Relaxed crystal structures

Er2Au2Sn (P42/mnm), relaxed in r2SCAN:
{"group": "P4_2/mnm", "cell": {"a": 7.826, "c": 7.356}, "sites": [["Er", "4f", 0.1565, 0.1565, 0], ["Er", "4g", 0.3163, 0.6837, 0], ["Au", "8j", 0.3721, 0.3721, 0.2205], ["Sn", "4d", 0, 0.5, 0.25]]}

LiMg3SnB4H (P3m1), relaxed in r2SCAN:
{"group": "P3m1", "cell": {"a": 3.132, "c": 14.185}, "sites": [["Mg", "1a", 0, 0, 0], ["Mg", "1a", 0, 0, 0.2333], ["Mg", "1a", 0, 0, 0.7647], ["B", "1b", "1/3", "2/3", 0.12], ["B", "1c", "2/3", "1/3", 0.1236], ["B", "1b", "1/3", "2/3", 0.8787], ["B", "1c", "2/3", "1/3", 0.8772], ["H", "1b", "1/3", "2/3", 0.3315], ["Li", "1c", "2/3", "1/3", 0.4234], ["Sn", "1b", "1/3", "2/3", 0.587]]}

Ti5Sn2H8 (I4/mmm), relaxed in r2SCAN:
{"group": "I4/mmm", "cell": {"a": 3.178, "c": 30.322}, "sites": [["Ti", "2a", 0, 0, 0], ["Ti", "4e", 0, 0, 0.4313], ["Ti", "4e", 0, 0, 0.1393], ["Sn", "4e", 0, 0, 0.2961], ["H", "8g", 0, 0.5, 0.0347], ["H", "8g", 0, 0.5, 0.1053]]}

Ti5Sn2H8 (Cmmm), relaxed in r2SCAN:
{"group": "Cmmm", "cell": {"a": 3.08, "b": 32.452, "c": 3.034}, "sites": [["Ti", "2a", 0, 0, 0], ["Ti", "4j", 0, 0.4293, 0.5], ["Ti", "4i", 0, 0.1423, 0], ["Sn", "4j", 0, 0.2949, 0.5], ["H", "4j", 0, 0.0358, 0.5], ["H", "4j", 0, 0.1064, 0.5], ["H", "4i", 0, 0.4649, 0], ["H", "4i", 0, 0.3928, 0]]}

Ti5Sn2H8 (P4/mmm), relaxed in r2SCAN:
{"group": "P4/mmm", "cell": {"a": 3.083, "c": 15.861}, "sites": [["Ti", "1a", 0, 0, 0], ["Ti", "2h", 0.5, 0.5, 0.1428], ["Ti", "2g", 0, 0, 0.2888], ["Sn", "2h", 0.5, 0.5, 0.4094], ["H", "4i", 0, 0.5, 0.0717], ["H", "4i", 0, 0.5, 0.2164]]}

Ti5Sn2H8 (P4/mmm), relaxed in r2SCAN:
{"group": "P4/mmm", "cell": {"a": 3.215, "c": 14.756}, "sites": [["Ti", "1a", 0, 0, 0], ["Ti", "2h", 0.5, 0.5, 0.1379], ["Ti", "2g", 0, 0, 0.2802], ["Sn", "2h", 0.5, 0.5, 0.4031], ["H", "4i", 0, 0.5, 0.0699], ["H", "4i", 0, 0.5, 0.2122]]}

Ti5Sn2H8 (P4/mmm), relaxed in PBEsol:
{"group": "P4/mmm", "cell": {"a": 3.141, "c": 15.071}, "sites": [["Ti", "1a", 0, 0, 0], ["Ti", "2h", 0.5, 0.5, 0.1399], ["Ti", "2g", 0, 0, 0.2838], ["Sn", "2h", 0.5, 0.5, 0.4056], ["H", "4i", 0, 0.5, 0.0705], ["H", "4i", 0, 0.5, 0.2133]]}

ZrNb2SnH6 (I4/mmm), relaxed in r2SCAN:
{"group": "I4/mmm", "cell": {"a": 3.296, "c": 36.424}, "sites": [["Sn", "4e", 0, 0, 0.039], ["Nb", "4e", 0, 0, 0.41], ["Nb", "4e", 0, 0, 0.1477], ["Zr", "4e", 0, 0, 0.2874], ["H", "8g", 0, 0.5, 0.1174], ["H", "8g", 0, 0.5, 0.1742], ["H", "4d", 0, 0.5, 0.25], ["H", "4e", 0, 0, 0.2036]]}

Li5Mg2Nb5Ag6Sn2 (P4/mmm), relaxed in r2SCAN:
{"group": "P4/mmm", "cell": {"a": 3.384, "c": 30.691}, "sites": [["Nb", "1a", 0, 0, 0], ["Nb", "2h", 0.5, 0.5, 0.0531], ["Nb", "2g", 0, 0, 0.1009], ["Sn", "2h", 0.5, 0.5, 0.1569], ["Li", "2g", 0, 0, 0.209], ["Ag", "2h", 0.5, 0.5, 0.2558], ["Li", "2g", 0, 0, 0.3031], ["Ag", "2h", 0.5, 0.5, 0.3496], ["Mg", "2g", 0, 0, 0.4014], ["Ag", "2h", 0.5, 0.5, 0.4526], ["Li", "1b", 0, 0, 0.5]]}

Li3Mg4Ti2Nb3Ag6Sn2 (P4/mmm), relaxed in r2SCAN:
{"group": "P4/mmm", "cell": {"a": 3.353, "c": 31.563}, "sites": [["Nb", "1a", 0, 0, 0], ["Nb", "2h", 0.5, 0.5, 0.0517], ["Ti", "2g", 0, 0, 0.0979], ["Sn", "2h", 0.5, 0.5, 0.1524], ["Li", "2g", 0, 0, 0.2038], ["Ag", "2h", 0.5, 0.5, 0.25], ["Mg", "2g", 0, 0, 0.3005], ["Ag", "2h", 0.5, 0.5, 0.3513], ["Mg", "2g", 0, 0, 0.4028], ["Ag", "2h", 0.5, 0.5, 0.4534], ["Li", "1b", 0, 0, 0.5]]}

Li2Mg3SnB4 (P-3m1), relaxed in r2SCAN:
{"group": "P-3m1", "cell": {"a": 3.121, "c": 16.623}, "sites": [["Mg", "1a", 0, 0, 0], ["B", "2d", "1/3", "2/3", 0.104], ["B", "2d", "1/3", "2/3", 0.8961], ["Mg", "2c", 0, 0, 0.2033], ["Li", "2d", "1/3", "2/3", 0.3613], ["Sn", "1b", 0, 0, 0.5]]}

Sc2ZrNb2Sn2H8 (P4/mmm), relaxed in r2SCAN:
{"group": "P4/mmm", "cell": {"a": 3.372, "c": 15.493}, "sites": [["Zr", "1a", 0, 0, 0], ["Nb", "2h", 0.5, 0.5, 0.1415], ["Sc", "2g", 0, 0, 0.2846], ["Sn", "2h", 0.5, 0.5, 0.408], ["H", "4i", 0, 0.5, 0.0756], ["H", "4i", 0, 0.5, 0.2104]]}
